Relaxed point defects in Cu7GaAl6O14 (R-3)

Each is one defect in a periodic cell, named by the atoms that it adds and removes. Nearby atoms may have rearranged, and its site needn't be the most stable one. Unless it was free, the lattice is the bulk crystal's, which may come from another functional.

N in place of one O atom (Al24Cu28Ga4NO55, charge +1), loosely relaxed in r2SCAN:
112
Lattice="0 8.7458 5.6576 7.5741 -4.3729 5.6576 7.5741 4.3729 -5.6576" pbc="T T T"
N 7.574 4.374 -3.858
Al 8.63 3.142 -2.873
Al 5.98 4.074 -2.876
Al 8.114 5.903 -2.875
Ga 3.788 2.187 -2.805
Ga 11.36 2.188 -2.804
Ga 7.575 8.743 -2.805
O 7.019 2.796 -1.853
O 9.22 4.681 -1.852
O 6.488 5.639 -1.853
O 9.677 1.863 -1.842
O 4.35 3.805 -1.84
O 8.698 7.447 -1.842
Cu 0.002 -0.001 0.001
Cu 7.576 -0.003 0.009
Cu 4.885 0.914 0.026
Cu 12.462 0.925 0.02
Cu 2.136 1.864 0.022
Cu 9.707 1.874 0.014
Cu 7.018 2.774 -0.007
Cu 4.351 3.772 0.013
Cu 11.92 3.77 0.026
Cu 9.234 4.688 -0.006
Cu 6.467 5.658 -0.008
Cu 3.786 6.563 0.009
Cu 11.364 6.562 0.01
Cu 8.674 7.463 0.014
Cu 5.92 8.428 0.025
Cu 8.12 10.346 0.021
O 2.711 -0.899 1.853
O 10.234 -0.894 1.856
O 7.575 -0.002 1.877
O 4.87 0.935 1.88
O 12.403 0.953 1.872
O 2.2 1.902 1.871
O 9.731 1.883 1.876
O 7.013 2.755 1.851
O 14.573 2.799 1.853
O 11.905 3.75 1.881
O 4.338 3.751 1.873
O 1.682 4.704 1.854
O 9.256 4.696 1.852
O 6.451 5.668 1.85
O 3.785 6.56 1.875
O 11.362 6.56 1.877
O 8.651 7.486 1.875
O 5.945 8.434 1.878
O 10.804 9.311 1.854
O 8.119 10.264 1.871
O 5.437 11.222 1.852
Al 8.645 -1.249 2.837
Al 5.962 -0.302 2.842
Al 3.243 0.636 2.843
Al 10.817 0.636 2.837
Al 8.12 1.551 2.836
Al 5.406 2.488 2.838
Al 12.978 2.487 2.841
Al 2.717 3.432 2.838
Al 10.291 3.436 2.838
Ga 7.575 4.373 2.829
Al 4.857 5.313 2.836
Al 12.43 5.314 2.841
Al 2.17 6.257 2.836
Al 9.747 6.257 2.836
Al 7.026 7.193 2.837
Al 4.331 8.107 2.843
Al 11.907 8.111 2.837
Al 9.189 9.05 2.838
Al 6.504 9.993 2.842
O 9.676 -2.515 3.824
O 7.033 -1.562 3.802
O 4.362 -0.566 3.833
O 9.199 0.305 3.803
O 6.505 1.254 3.803
O 3.799 2.193 3.803
O 11.353 2.192 3.805
O 8.695 3.081 3.817
O 5.896 4.051 3.815
O 13.462 4.057 3.833
O 3.24 5.002 3.8
O 10.812 5.005 3.804
O 0.561 5.996 3.822
O 8.134 5.989 3.816
O 5.408 6.859 3.803
O 12.986 6.87 3.801
O 2.706 7.81 3.802
O 10.286 7.813 3.801
O 7.574 8.734 3.803
O 4.904 9.624 3.832
O 12.488 9.636 3.822
Cu 7.017 -1.591 5.659
Cu 9.215 0.318 5.658
Cu 6.483 1.268 5.661
Cu 8.669 3.102 5.671
Cu 5.926 4.058 5.671
Cu 3.234 4.984 5.658
Cu 10.808 4.986 5.661
Cu 8.126 5.958 5.671
Cu 5.43 6.87 5.661
Cu 13.007 6.867 5.658
Cu 2.692 7.827 5.66
Cu 10.269 7.825 5.659
O 6.451 1.297 7.518
O 8.651 3.118 7.527
O 5.947 4.068 7.527
O 10.798 4.937 7.516
O 8.123 5.933 7.528
O 5.473 6.885 7.517
Al 7.028 2.823 8.488
Al 9.189 4.674 8.488
Al 6.505 5.621 8.488
O 7.575 4.373 9.435

N in place of one O atom (Al24Cu28Ga4NO55, atomic moments summing to 1.1 μB), loosely relaxed in r2SCAN:
112
Lattice="0 8.7458 5.6576 7.5741 -4.3729 5.6576 7.5741 4.3729 -5.6576" pbc="T T T"
O 7.575 4.337 -3.797
Al 8.111 5.941 -2.874
Ga 3.785 2.184 -2.824
Al 8.642 3.127 -2.833
Al 5.961 4.072 -2.825
O 9.679 1.861 -1.854
O 7.027 2.803 -1.869
O 9.197 4.678 -1.878
O 6.493 5.604 -1.861
O 4.34 3.794 -1.844
O 8.731 7.451 -1.839
Cu 4.886 0.916 0.01
Cu 12.464 0.914 0.011
Cu 2.142 1.872 0.01
Cu 9.711 1.871 0.005
Cu 7.025 2.786 -0.01
Cu 4.34 3.767 0.012
Cu 11.91 3.779 0.008
Cu 9.215 4.692 -0.017
Cu 6.478 5.628 -0.013
Cu 3.798 6.56 -0.006
Cu 8.685 7.476 0.004
Cu 5.92 8.444 0.004
Cu 8.123 10.297 -0.009
O 2.671 -0.899 1.843
O 10.236 -0.897 1.849
O 7.018 2.754 1.849
N 14.594 2.764 1.781
O 1.729 4.716 1.833
O 9.248 4.699 1.847
O 6.451 5.67 1.844
O 10.802 9.314 1.848
O 5.463 11.252 1.847
O 7.578 0.002 1.86
O 4.871 0.931 1.87
O 12.413 0.904 1.864
O 2.207 1.874 1.863
O 9.733 1.88 1.865
O 4.346 3.746 1.87
O 11.873 3.762 1.863
O 3.792 6.567 1.866
O 11.355 6.565 1.874
O 8.649 7.492 1.864
O 5.952 8.442 1.864
O 8.124 10.296 1.86
Al 8.641 -1.251 2.818
Al 5.963 -0.305 2.817
Al 3.241 0.637 2.831
Al 10.817 0.638 2.829
Al 8.122 1.549 2.823
Al 5.407 2.49 2.828
Al 12.998 2.494 2.782
Al 2.722 3.433 2.833
Al 10.295 3.435 2.827
Ga 7.573 4.377 2.821
Al 4.86 5.312 2.827
Al 12.43 5.309 2.833
Al 2.168 6.249 2.828
Al 9.742 6.26 2.827
Al 7.028 7.196 2.823
Al 4.334 8.109 2.826
Al 11.906 8.113 2.829
Al 9.189 9.046 2.823
Al 6.505 9.993 2.824
O 9.672 -2.513 3.809
O 7.029 -1.56 3.769
O 4.354 -0.57 3.805
O 9.195 0.301 3.785
O 6.504 1.248 3.785
O 3.806 2.183 3.794
O 11.363 2.186 3.782
O 8.696 3.079 3.807
O 5.9 4.05 3.81
O 13.442 4.065 3.819
O 3.253 5.007 3.79
O 10.8 5.009 3.793
O 0.552 5.965 3.787
O 8.132 5.994 3.807
O 5.412 6.868 3.785
O 12.978 6.876 3.796
O 2.708 7.809 3.787
O 10.284 7.816 3.792
O 7.574 8.746 3.782
O 4.908 9.634 3.809
O 12.487 9.643 3.812
Cu 7.027 -1.582 5.639
Cu 9.238 0.319 5.642
Cu 6.464 1.277 5.643
Cu 3.241 4.98 5.648
Cu 10.806 4.981 5.649
Cu 5.433 6.875 5.642
Cu 2.691 7.825 5.645
Cu 10.26 7.83 5.649
Cu 7.57 -4.37 5.656
Cu 3.79 2.186 5.661
Cu 8.666 3.108 5.663
Cu 5.932 4.063 5.668
Cu 8.122 5.951 5.662
Cu 13.005 6.874 5.65
Cu 7.575 8.748 5.651
O 6.426 1.336 7.492
O 8.651 3.125 7.52
O 5.951 4.073 7.529
O 10.8 4.941 7.505
O 8.123 5.925 7.519
O 5.465 6.883 7.498
Ga 7.56 -0.047 8.389
Al 7.028 2.812 8.486
Al 9.189 4.672 8.483
Al 6.504 5.622 8.475
Ga 3.788 6.559 8.483
O 7.573 4.372 9.444

N in place of one O atom (Al24Cu28Ga4NO55, charge -1), loosely relaxed in r2SCAN:
112
Lattice="0 8.7458 5.6576 7.5741 -4.3729 5.6576 7.5741 4.3729 -5.6576" pbc="T T T"
O 7.574 4.333 -3.787
Al 8.104 5.947 -2.874
Ga 3.785 2.182 -2.819
Al 8.642 3.128 -2.829
Al 5.959 4.075 -2.822
O 9.675 1.861 -1.851
O 7.025 2.799 -1.866
O 9.196 4.679 -1.876
O 6.488 5.6 -1.853
O 4.338 3.793 -1.839
O 8.737 7.449 -1.832
Cu 7.576 0.004 -0.004
Cu 15.141 0.003 0.001
Cu 4.879 0.919 0.014
Cu 12.465 0.923 0.014
Cu 2.137 1.875 0.014
Cu 9.718 1.875 0.008
Cu 7.024 2.788 -0.008
Cu 4.335 3.764 0.018
Cu 11.917 3.775 0.013
Cu 9.216 4.695 -0.015
Cu 6.476 5.628 -0.007
Cu 3.795 6.561 -0.002
Cu 8.685 7.479 0.008
Cu 5.918 8.441 0.008
Cu 8.117 10.301 -0.007
O 2.67 -0.898 1.849
N 14.594 2.76 1.784
O 1.734 4.715 1.842
O 10.234 -0.899 1.856
O 7.578 0.004 1.862
O 4.874 0.93 1.874
O 12.412 0.903 1.872
O 2.21 1.871 1.872
O 9.732 1.881 1.867
O 7.018 2.754 1.85
O 4.348 3.745 1.878
O 11.868 3.768 1.872
O 9.247 4.703 1.85
O 6.453 5.669 1.852
O 3.796 6.565 1.874
O 11.352 6.568 1.877
O 8.647 7.494 1.87
O 5.951 8.439 1.87
O 10.801 9.316 1.852
O 8.121 10.295 1.865
O 5.464 11.25 1.857
Ga 3.787 -2.183 2.833
Al 8.64 -1.251 2.827
Al 5.964 -0.305 2.826
Al 3.242 0.637 2.835
Al 10.819 0.64 2.833
Al 8.124 1.55 2.828
Al 5.408 2.489 2.833
Al 13.005 2.499 2.781
Al 2.721 3.431 2.837
Al 10.294 3.435 2.831
Ga 7.575 4.374 2.828
Al 4.86 5.311 2.831
Al 12.43 5.313 2.838
Al 2.166 6.247 2.831
Al 9.744 6.262 2.83
Al 7.027 7.197 2.826
Al 4.332 8.11 2.83
Al 11.905 8.112 2.835
Al 9.19 9.048 2.826
Al 6.502 9.992 2.827
O 9.674 -2.516 3.808
O 7.029 -1.558 3.764
O 4.352 -0.567 3.808
O 9.197 0.304 3.783
O 6.505 1.251 3.784
O 3.809 2.184 3.797
O 11.364 2.188 3.784
O 8.696 3.081 3.809
O 5.902 4.05 3.815
O 13.436 4.071 3.824
O 3.257 5.007 3.795
O 10.796 5.012 3.794
O 0.55 5.961 3.788
O 8.13 5.996 3.808
O 5.412 6.867 3.788
O 12.974 6.88 3.798
O 2.71 7.806 3.789
O 10.279 7.819 3.795
O 7.574 8.746 3.785
O 4.908 9.631 3.815
O 12.482 9.644 3.809
Cu 7.028 -1.574 5.635
Cu 9.234 0.312 5.645
Cu 6.469 1.272 5.646
Cu 5.428 6.873 5.646
Cu 2.687 7.824 5.649
Cu 3.793 2.186 5.665
Cu 8.67 3.101 5.668
Cu 5.931 4.056 5.674
Cu 3.241 4.979 5.652
Cu 10.808 4.982 5.652
Cu 8.125 5.951 5.665
Cu 13.002 6.879 5.656
Cu 10.268 7.831 5.655
O 6.426 1.34 7.501
O 8.652 3.122 7.527
O 5.949 4.076 7.534
O 10.8 4.939 7.51
O 8.124 5.924 7.522
O 5.464 6.883 7.5
Ga 7.558 -0.057 8.381
Al 7.027 2.812 8.492
Al 9.188 4.669 8.488
Al 6.505 5.624 8.486
O 7.573 4.37 9.443
